Relaxed crystal structures

Cs3CuF5 (C2/c), relaxed in r2SCAN:
{"group": "C2/c", "cell": {"a": 9.259, "b": 18.431, "c": 5.329, "beta": 110.7}, "sites": [["Cu", "4a", 0, 0, 0], ["Cs", "4e", 0, 0.1917, 0.25], ["Cs", "8f", 0.329, 0.8755, 0.4043], ["F", "4e", 0, 0.9184, 0.25], ["F", "8f", 0.1608, 0.04, 0.2857], ["F", "8f", 0.6415, 0.1888, 0.0933]]}
